Relaxed structures: amorphous Si77Y18B5 oxynitride with 43% N

A learned potential made each cell by melting and quenching, and DFT then relaxed it at 0 K.

A cell of the glass, with its volume free (B2N27O35Si31Y7), relaxed in r2SCAN+rVV10:
102
Lattice="10.668 0 0 0 10.668 0 0 0 10.668" pbc="T T T"
O 2.828 6.592 0.076
Si 7.637 9.293 0.181
O 8.771 10.433 0.224
Si 3.269 8.152 0.296
O 5.396 1.789 0.417
O 0.283 8.208 0.43
N 0.623 0.325 0.46
Si 6.576 5.523 0.618
O 3.003 1.198 0.655
N 1.031 3.232 0.707
O 5.988 4.04 0.776
O 10.195 5.63 0.856
Si 9.728 7.205 0.881
Si 1.501 1.623 1.181
O 4.623 8.043 1.197
O 2.435 9.126 1.296
Si 0.827 9.488 1.271
Si 4.316 1.464 1.581
Si 10.499 4.174 1.625
O 7.134 9.479 1.766
O 9.026 3.479 1.959
N 6.755 6.386 2.092
Si 5.161 7.024 2.355
O 9.349 7.661 2.377
N 4.924 0.121 2.488
O 7.424 1.446 2.495
O 4.364 5.583 2.538
Si 6.668 0.032 2.731
N 3.887 2.743 2.663
N 1.66 1.423 2.854
N 0.375 9.565 2.895
Si 7.939 2.892 3.059
O 0.434 4.452 3.116
Si 4.841 4.091 3.179
N 6.59 3.939 3.341
Si 4.057 9.604 3.326
B 2.649 2.363 3.459
Si 7.224 5.553 3.623
Si 10.355 8.12 3.558
N 4.935 8.155 3.66
Si 1.313 0.051 3.802
N 8.807 5.643 4.129
N 0.686 6.917 4.188
N 2.731 9.859 4.235
Si 10.499 5.429 4.3
O 6.825 10.457 4.335
O 8.721 2.748 4.509
O 4.284 4.341 4.715
N 2.381 2.746 4.762
O 9.515 8.671 4.879
N 6.3 6.102 4.983
O 0.306 0.393 5.081
Si 5.566 7.582 5.153
B 3.217 3.694 5.349
Y 2.164 7.942 5.63
O 6.903 8.396 5.775
Si 9.049 3.489 5.936
Si 10.156 9.833 5.871
Si 7.081 10.037 5.874
N 10.402 4.669 5.952
Y 8.324 6.558 6.169
O 4.377 7.776 6.236
O 5.161 2.231 6.275
N 8.65 10.414 6.471
O 7.749 4.248 6.64
N 3.064 4.016 6.72
Y 1.346 2.467 6.769
Y 5.442 4.313 6.767
O 0.698 9.217 6.751
O 2.998 0.593 7.005
N 5.835 10.384 7.013
Si 4.58 0.995 7.082
N 9.584 2.412 7.129
N 1.494 6.472 7.06
Si 2.604 5.339 7.635
Si 0.229 5.478 7.576
Si 9.063 0.894 7.674
O 7.071 6.925 8.147
N 9.453 5.983 8.246
N 4.023 5.966 8.308
Y 5.184 8.032 8.332
O 7.607 1.198 8.484
N 10.256 0.218 8.638
N 1.3 4.546 8.642
Si 6.291 0.202 8.674
O 4.886 1.086 8.741
Y 1.821 10.484 8.761
O 6.021 3.518 8.911
Y 8.27 3.481 8.912
O 1.87 2.02 9.024
Si 8.257 6.625 9.224
O 3.365 8.875 9.512
N 6.481 9.542 9.648
Si 1.893 3.445 9.824
Si 3.901 5.621 9.946
Si 9.86 0.727 10.205
O 9.39 2.263 10.212
N 3.588 3.933 10.193
O 7.806 5.318 10.207
Si 5.173 3.191 10.258
O 5.395 6.227 10.389
N 8.427 7.734 10.523

A cell of the glass, with its volume free (B2N25O34Si29Y7), relaxed in r2SCAN+rVV10:
97
Lattice="10.8247 0 0 0 10.8247 0 0 0 10.8247" pbc="T T T"
N 6.644 2.237 0.053
N 5.537 7.755 0.072
N 3.772 3.542 0.293
O 0.072 3.061 0.416
O 8.634 4.277 0.368
O 4.25 0.907 0.717
Si 7.13 3.814 0.68
Si 5.863 0.871 0.782
O 0.175 5.536 0.798
O 1.927 1.56 0.911
O 7.793 9.104 1.093
Si 2.773 7.369 1.199
Si 9.377 8.735 1.212
Si 1.045 2.805 1.671
Si 5.092 7.336 1.699
Si 3.569 4.297 1.849
N 3.821 6.029 1.782
O 1.348 7.562 1.92
N 9.354 7.226 2.003
Si 0.029 6.543 2.083
O 3.771 8.359 2.166
N 10.221 9.832 2.231
O 6.985 4.158 2.265
O 6.11 0.652 2.362
N 2.058 3.88 2.444
Y 1.345 0.101 2.745
O 0.193 1.99 2.798
O 6.236 7.315 2.764
O 4.601 3.625 3.055
O 8.225 0.285 3.695
Si 6.155 3.859 3.67
Y 7.854 6.381 3.719
Si 9.554 10.078 3.74
N 0.391 6.21 3.77
Si 6.627 0.797 3.881
O 9.218 4.372 3.969
O 2.909 0.952 4.11
O 6.956 2.42 4.106
Y 2.871 7.027 4.238
Y 9.408 2.21 4.451
O 10.678 0.154 4.578
Y 2.681 3.247 4.684
N 6.332 5.044 4.799
Si 10.49 4.986 4.787
N 9.327 8.689 4.756
Si 10.649 7.523 4.885
N 5.56 0.331 5.12
O 1.193 8.31 5.231
O 3.268 5.237 5.302
Si 3.857 0.629 5.439
N 0.562 3.674 5.357
O 4.395 7.647 5.627
N 9.928 6.268 5.844
Si 8.632 9.26 6.308
N 3.214 10.116 6.258
N 7.953 10.75 6.291
N 3.791 2.107 6.365
B 0.22 2.81 6.456
Y 5.045 5.597 6.493
Si 6.357 0.039 6.709
Y 1.028 10.344 6.711
O 0.818 1.688 6.819
O 9.662 3.022 6.841
N 7.82 7.768 6.759
Si 4.141 8.814 6.794
Si 8.909 6.535 7.201
N 5.681 9.382 7.284
O 8.159 5.114 7.495
O 9.766 9.434 7.514
Si 4.382 2.056 7.927
Si 6.687 8.222 7.949
N 5.927 1.177 7.971
Si 9.069 3.888 8.091
N 3.554 7.91 8.124
O 5.837 6.913 8.373
N 9.846 6.999 8.54
N 5.255 3.428 8.64
N 1.066 9.072 8.641
O 8.084 2.859 8.818
B 0.011 5.98 8.804
O 1.322 6.298 8.845
Si 10.298 8.635 8.904
Si 2.081 7.816 8.972
Si 6.585 2.323 9.061
N 10.311 4.594 9.069
O 3.289 1.681 9.173
O 7.478 8.737 9.272
O 4.042 5.652 9.418
Si 4.45 7.254 9.514
Si 4.769 4.362 9.979
N 2.909 7.704 10.447
O 9.947 8.865 10.485
O 6.162 10.464 10.63
O 6.134 4.843 10.742
Si 6.746 8.966 10.711
Si 3.267 1.924 10.795
Si 10.179 4.407 10.771

A cell of the glass, with its volume free (B2N27O35Si31Y7), relaxed in r2SCAN+rVV10:
102
Lattice="10.9304 0 0 0 10.9304 0 0 0 10.9304" pbc="T T T"
Si 7.515 6.159 0.024
N 6.542 10.886 0.057
N 6.956 7.804 0.192
O 8.691 9.676 0.332
Y 4.247 10.906 0.262
O 2.845 7.429 0.39
Y 1.169 2.428 0.459
B 9.938 6.004 0.839
Si 9.997 8.873 0.929
O 1.658 10.786 1.148
O 10.068 2.192 1.311
N 10.096 7.309 1.368
N 10.516 4.898 1.548
Y 8.414 0.73 1.558
N 5.303 4.012 1.613
O 4.804 6.831 1.589
B 3.517 7.228 1.593
O 4.679 1.419 1.719
N 7.256 5.913 1.722
Si 6.336 7.337 1.742
O 7.982 3.388 1.904
O 4.25 9.424 1.864
O 10.268 10.093 2.049
Si 9.649 3.586 2.138
Si 4.219 2.848 2.218
N 2.547 2.994 2.387
Si 6.802 4.448 2.438
Si 0.841 10.433 2.713
O 2.797 7.148 2.759
O 6.42 8.424 2.947
Y 0.185 6.484 3.144
Si 5.137 9.411 3.198
N 0.651 1.078 3.507
N 1.279 9.091 3.567
O 5.778 10.884 3.557
Si 2.072 2.021 3.71
O 3.129 0.751 3.825
N 8.73 0.782 3.814
N 9.949 3.421 3.805
O 9.131 6.819 3.892
O 4.877 2.587 3.954
Si 2.625 8.247 4.027
N 6.721 4.449 4.116
Si 4.676 0.939 4.233
Si 10.157 1.79 4.209
N 4.101 9.05 4.545
Si 5.551 3.761 5.034
O 2.115 2.869 5.146
O 2.311 7.045 5.141
Si 8.593 0.582 5.465
Si 9.244 6.84 5.467
Y 8.521 3.882 5.56
O 4.178 4.542 5.604
O 10.843 6.154 5.55
N 4.734 0.634 5.896
N 9.812 1.711 5.954
O 9.423 8.321 6.116
Si 4.221 9.901 6.074
Si 2.861 3.744 6.3
O 8.314 5.838 6.295
Si 1.32 6.52 6.309
N 6.203 3.056 6.455
N 7.842 10.804 6.665
O 2.736 9.818 6.754
N 1.88 5.002 7.025
Si 5.166 1.802 7.108
N 5.371 9.29 7.165
N 0.929 7.856 7.312
N 3.677 2.753 7.523
Si 10.258 8.476 7.501
Si 6.652 10.323 7.673
Si 2.205 8.8 7.903
Y 5.314 4.899 8.008
O 10.483 9.964 7.991
O 10.182 4.686 8.108
Y 9.986 1.039 8.229
O 6.019 6.836 8.185
N 3.393 7.574 8.337
Si 5.069 8.085 8.315
N 5.881 0.851 8.374
Si 0.922 4.652 8.468
O 9.525 7.432 8.528
O 7.312 9.419 8.891
Si 9.994 6.022 9.144
Si 3.109 2.906 9.202
N 1.445 3.288 9.228
O 0.699 5.976 9.454
N 2.313 9.559 9.532
O 8.379 1.38 9.592
Si 6.79 1.215 9.814
N 4.146 4.134 9.784
O 4.837 8.752 9.906
O 0.421 0.746 10.007
Si 3.266 8.168 9.971
O 3.14 1.632 10.222
O 6.479 5.107 10.184
O 6.225 2.572 10.459
N 9.091 5.766 10.532
Si 7.237 9.38 10.52
Si 1.106 10.318 10.511
O 0.139 9.065 10.683
Si 5.444 3.952 10.821

A cell of the glass, with its volume free (B2N25O34Si29Y7), relaxed in r2SCAN+rVV10:
97
Lattice="10.9487 0 0 0 10.9487 0 0 0 10.9487" pbc="T T T"
N 4.709 4.432 0.001
N 1.679 8.117 0.036
Si 3.372 3.444 0.101
N 6.22 6.714 0.342
O 7.747 4.523 0.415
O 7.649 0.791 0.71
Si 9.099 3.692 0.688
O 10.376 4.734 0.674
Si 5.995 8.368 0.688
Si 1.31 10.867 0.992
O 10.471 7.266 1.073
N 4.322 8.568 1.106
O 1.441 1.603 1.181
Si 0.926 4.445 1.205
O 1.716 5.863 1.313
O 6.08 2.581 1.399
Si 7.001 5.631 1.37
N 10.805 10.191 1.401
Si 1.162 7.403 1.477
N 5.185 0.139 1.654
Si 5.109 3.839 1.67
N 3.498 3.216 1.825
O 2.555 10.365 1.845
Si 6.513 1.103 1.887
O 6.884 8.87 1.99
O 8.173 6.443 2.071
Si 4.097 9.939 2.151
O 9.16 3.33 2.324
N 5.955 4.975 2.539
Si 9.629 6.916 2.453
Si 2.138 2.494 2.559
N 0.849 3.64 2.727
Si 10.751 9.483 2.887
N 1.002 8.005 3.041
N 9.376 8.455 3.159
O 7.133 1.241 3.398
Si 10.215 4.037 3.408
O 10.205 5.688 3.351
Si 7.712 8.733 3.353
O 2.451 1.596 3.798
O 3.974 9.563 3.763
O 7.285 7.519 4.312
N 0.366 10.093 4.359
O 4.149 6.941 4.529
O 7.733 9.957 4.473
Y 5.947 5.852 4.608
Si 0.951 8.521 4.663
Si 7.682 0.626 4.777
Si 3.938 8.446 5.004
O 9.194 1.111 5.136
N 9.823 3.715 5.071
Y 2.109 0.205 5.297
N 2.318 8.661 5.682
Si 10.11 2.206 5.893
O 0.05 7.854 5.987
O 6.861 0.933 6.126
N 7.079 4.514 6.16
Y 8.51 8.21 6.166
O 4.854 9.001 6.155
N 0.639 1.605 6.313
Si 8.743 4.343 6.348
O 6.716 7.153 6.696
Si 1.403 8.022 7.03
O 9.379 2.928 7.334
Si 7.023 5.714 7.444
N 8.864 5.782 7.374
O 7.634 9.71 7.431
Si 6.869 0.244 7.638
B 1.137 1.481 7.619
O 2.233 0.517 7.744
O 1.969 6.72 7.704
O 5.338 10.783 8.002
Y 5.526 8.545 8.099
O 1.08 9.205 8.182
B 9.864 5.917 8.449
N 5.954 5.804 8.678
N 0.705 2.189 8.786
Si 10.229 3.166 8.908
N 10.585 4.783 8.888
Si 2.195 10.264 8.914
N 7.217 1.154 9.016
O 10.243 7.161 8.964
N 3.575 9.467 9.41
Y 1.365 6.012 9.601
O 9.406 10.776 9.837
O 3.833 6.83 10.001
Y 5.326 0.351 10.136
Si 5.233 5.87 10.144
N 1.44 0.105 10.243
Si 8.418 1.043 10.181
O 3.332 2.014 10.172
Y 10.465 9.063 10.237
Si 1.606 1.901 10.252
N 9.354 2.575 10.332
O 6.282 9.218 10.285
Si 3.341 8.314 10.658
N 1.707 3.745 10.768

A cell of the glass, with its volume free (B2N27O35Si31Y7), relaxed in r2SCAN+rVV10:
102
Lattice="10.7808 0 0 0 10.7808 0 0 0 10.7808" pbc="T T T"
N 6.796 6.025 0.22
Y 3.741 3.407 0.445
N 1.811 4.588 0.373
Si 0.339 3.808 0.516
Si 0.996 8.663 0.529
Si 7.101 2.157 0.74
Si 3.748 8.179 0.676
O 2.666 1.523 1.154
N 8.021 3.568 1.168
Y 0.298 0.646 1.36
O 2.345 8.495 1.414
Si 8.891 9.007 1.493
O 10.543 8.979 1.536
O 4.873 8.267 1.88
O 3.999 5.62 2.01
O 8.933 10.6 2.025
N 6.612 1.284 2.151
O 5.189 3.345 2.225
N 10.696 3.816 2.231
Y 6.165 5.298 2.381
Si 9.02 3.525 2.596
O 8.392 7.965 2.561
Si 2.625 1.602 2.762
B 1.229 4.126 2.923
Si 7.899 0.62 3.036
O 2.206 3.166 3.073
N 1.394 0.558 3.259
Si 5.563 2.173 3.27
O 1.64 5.358 3.352
O 8.239 4.742 3.482
Si 3.288 5.634 3.48
Si 4.725 8.045 3.49
N 4.096 1.307 3.618
N 8.857 2.019 3.561
O 3.292 7.33 3.899
O 5.931 7.033 3.984
N 7.468 10.31 4.205
N 4.385 4.905 4.516
Y 8.955 8.528 4.593
N 4.821 9.342 4.584
B 1.45 0.507 4.658
N 6.436 2.539 4.75
Si 4.059 0.129 4.829
Si 8.151 2.367 5.1
Si 8.35 5.137 5.128
O 2.526 10.491 5.227
Si 5.354 5.951 5.347
N 9.389 6.398 5.282
Si 6.271 10.012 5.333
O 0.739 1.316 5.477
O 0.593 8.164 5.458
O 8.84 3.705 5.719
O 6.861 5.417 5.696
N 5.252 0.46 5.994
Si 10.763 6.736 6.129
O 1.28 5.765 6.186
Y 3.091 8.257 6.228
N 9.782 10.023 6.207
Si 6.098 1.873 6.353
O 4.721 6.922 6.445
N 7.844 1.401 6.544
O 7.203 9.423 6.576
Si 0.146 9.049 6.915
Si 8.413 10.579 6.942
O 2.799 1.755 6.972
Si 1.12 1.89 6.952
N 0.452 3.373 7.333
O 3.039 4.271 7.476
Si 1.465 4.695 7.453
N 5.407 2.726 7.65
N 10.376 7.573 7.629
O 1.581 9.375 7.556
Si 3.683 2.842 7.895
O 4.123 9.402 7.907
O 0.568 0.967 8.172
O 8.677 10.612 8.571
Y 9.7 2.514 8.835
N 1.118 5.672 8.777
Y 2.482 0.069 8.986
Si 6.108 3.477 9.083
N 7.747 3.819 9.096
Si 10.54 6.755 9.122
Si 5.144 9.134 9.111
O 3.311 2.208 9.346
N 5.988 7.66 9.32
O 6.214 10.363 9.291
N 4.937 4.619 9.504
N 8.889 6.475 9.702
Si 7.714 10.436 9.873
Si 5.219 6.183 9.961
Si 7.519 7.402 10.157
Si 8.267 4.88 10.34
Si 1.974 6.016 10.251
O 9.914 4.387 10.354
N 3.606 6.791 10.423
N 0.76 7.293 10.445
O 4.106 9.417 10.42
O 5.89 2.438 10.458
O 1.104 10.096 10.542
O 8.061 1.064 10.648
O 0.19 2.258 10.729
N 8.071 8.993 10.768

A cell of the glass, with its volume free (B2N25O34Si29Y7), relaxed in r2SCAN+rVV10:
97
Lattice="10.7348 0 0 0 10.7348 0 0 0 10.7348" pbc="T T T"
O 3.303 2.337 0.186
O 6.883 6.357 0.153
O 7.535 10.246 0.306
Si 6.934 1.176 0.417
N 8.286 4.202 0.391
Si 3.895 0.858 0.49
Si 3.737 3.86 0.498
Si 1.244 10.519 0.597
Si 6.721 4.778 0.658
Si 1.091 7.493 1.489
O 0.75 9.144 1.502
Y 9.242 10.009 1.635
O 1.411 0.929 1.753
O 6.868 1.613 1.973
O 10.4 6.852 2.035
O 4.103 0.884 2.124
O 3.732 4.183 2.114
O 0.35 3.415 2.215
Y 9.273 4.516 2.29
N 6.414 4.305 2.383
N 5.205 6.65 2.423
Si 3.859 7.614 2.413
O 4.3 9.122 2.465
N 2.292 7.28 2.646
Si 0.627 1.956 2.735
O 9.899 1.091 2.867
Si 4.909 4.962 2.875
Si 6.82 2.802 3.121
N 8.05 6.449 3.203
O 7.081 8.94 3.183
Si 6.643 7.346 3.314
Si 4.11 10.511 3.285
Si 9.509 7.192 3.453
B 8.814 1.463 3.718
N 9.625 8.872 3.727
N 8.378 2.82 3.825
O 2.601 10.523 3.995
O 8.148 0.358 4.185
O 1.224 1.953 4.249
O 5.654 2.545 4.236
O 4.44 5.059 4.443
Y 1.145 8.828 4.408
Si 8.13 9.464 4.443
O 10.454 6.365 4.533
N 5.123 10.626 4.588
O 5.807 7.358 4.773
Si 2.014 0.882 5.227
Si 5.008 1.43 5.235
Si 5.344 5.966 5.507
N 3.367 1.83 5.849
N 7.656 8.953 5.936
O 6.542 5.089 5.988
N 1.032 10.516 6.012
Si 10.563 6.558 6.206
O 4.13 6.531 6.442
N 0.871 7.86 6.355
Y 5.546 9.415 6.528
Y 7.984 3.635 6.622
Y 2.679 4.487 6.685
O 0.204 5.031 6.724
N 5.611 1.301 6.838
O 9.093 6.824 6.803
O 8.017 1.414 7.014
Si 0.538 9.332 7.197
Si 8.491 8.308 7.289
B 6.86 0.852 7.461
Si 4.101 1.907 7.503
O 1.452 3.184 7.831
N 9.694 9.362 7.802
N 4.273 3.524 7.966
Si 3.848 7.027 8.065
N 3.926 8.739 8.13
Si 0.159 4.059 8.189
O 3.448 0.694 8.348
N 2.454 6.149 8.298
N 6.825 10.418 8.305
N 9.506 3.197 8.413
O 7.465 7.729 8.472
O 1.409 9.677 8.549
N 7.039 4.047 8.563
Y 9.368 0.71 8.702
N 5.192 6.208 8.791
Si 5.428 4.424 8.864
Si 2.966 9.947 8.872
O 0.303 5.099 9.443
Si 8.243 3.412 9.595
Si 6.383 7.148 9.553
Si 1.73 5.814 9.742
Si 6.289 10.017 9.832
N 8.007 1.809 10.102
O 5.768 8.537 10.194
N 5.422 0.597 10.553
N 5.303 4.152 10.616
N 2.789 10.371 10.618
O 10.52 0.049 10.67
O 2.61 4.849 10.688
O 1.396 7.113 10.708
